Relaxed point defects in RbCaVO4 (P21/m)

Each is one defect in a periodic cell, named by the atoms that it adds and removes. Nearby atoms may have rearranged, and its site needn't be the most stable one. Unless it was free, the lattice is the bulk crystal's, which may come from another functional.

One O vacancy (Ca12O47Rb12V12), relaxed in r2SCAN:
83
Lattice="0 11.733 0 -7.9472 -5.8665 7.227 17.4172 11.733 -0.0844" pbc="T T T"
Ca 4.123 4.894 0.222
O 5.304 7.161 0.29
Ca 9.874 10.643 0.303
Ca 4.061 10.665 0.307
O 16.806 13.205 0.285
Ca 15.681 15.501 0.272
Ca 9.882 16.521 0.276
O 11.053 18.748 0.342
Ca 15.681 21.479 0.262
O 11.036 12.889 0.354
O 5.305 12.99 0.365
O 16.877 19.289 0.387
V 1.039 4.595 1.07
O 2.217 5.878 1.143
O 7.973 5.956 1.147
V 12.742 10.006 1.071
O 13.671 14.414 1.069
V 12.735 15.866 1.074
O 13.68 20.292 1.061
V 1.142 10.396 1.153
V 6.935 10.439 1.174
O 7.968 11.823 1.178
O 2.079 11.854 1.165
V 6.951 16.298 1.156
O 13.872 11.237 1.428
O 7.986 9.131 1.507
O 2.284 9.17 1.515
O 7.988 14.989 1.52
O 13.837 17.104 1.467
O 11.367 10.032 2.09
O 11.342 15.887 2.066
O -0.259 4.39 2.162
O 5.566 4.67 2.156
O -0.23 10.347 2.169
O 5.568 10.522 2.201
Rb 5.972 7.513 3.032
Rb 11.85 12.976 3.034
Rb 11.862 18.823 3.01
Rb 0.2 1.505 3.085
Rb 0.29 7.408 3.133
Rb 6.033 13.39 3.076
Rb 9.235 15.854 4.05
Rb -2.327 -1.292 4.111
Rb 3.361 4.503 4.067
Rb -2.31 4.65 4.125
Rb 9.217 10.037 4.077
Rb 3.369 10.33 4.074
O 9.679 7.036 4.937
O -1.873 1.809 4.974
O 3.869 7.393 5.011
O -1.934 7.622 5.023
O 3.911 13.278 5.011
O 9.766 12.945 5.077
O -4.273 0.377 5.593
O 7.184 8.266 5.627
O -4.359 6.234 5.706
O 1.364 6.21 5.685
O 1.398 12.084 5.654
O 7.242 14.133 5.66
O 7.34 5.57 5.931
V 8.294 7.004 5.948
V 2.537 1.571 6.026
V -3.249 1.69 5.977
O -4.297 3.058 6.029
V 2.507 7.43 6.041
O 1.573 8.883 6.049
O -4.311 -2.834 6.147
O 1.595 3.02 6.055
V -3.284 7.517 6.071
O 7.456 11.473 6.109
V 8.38 12.931 6.081
O 4.24 10.412 6.743
Ca -6.27 -4.116 6.778
O -7.303 -1.983 6.808
O -7.368 4.149 6.829
O 4.216 4.548 6.753
Ca 5.385 6.789 6.807
O -1.587 10.086 6.829
Ca 5.421 12.648 6.82
Ca -6.173 1.836 6.948
Ca -0.376 1.858 6.89
O -1.632 4.241 6.857
Ca -0.397 7.71 6.908
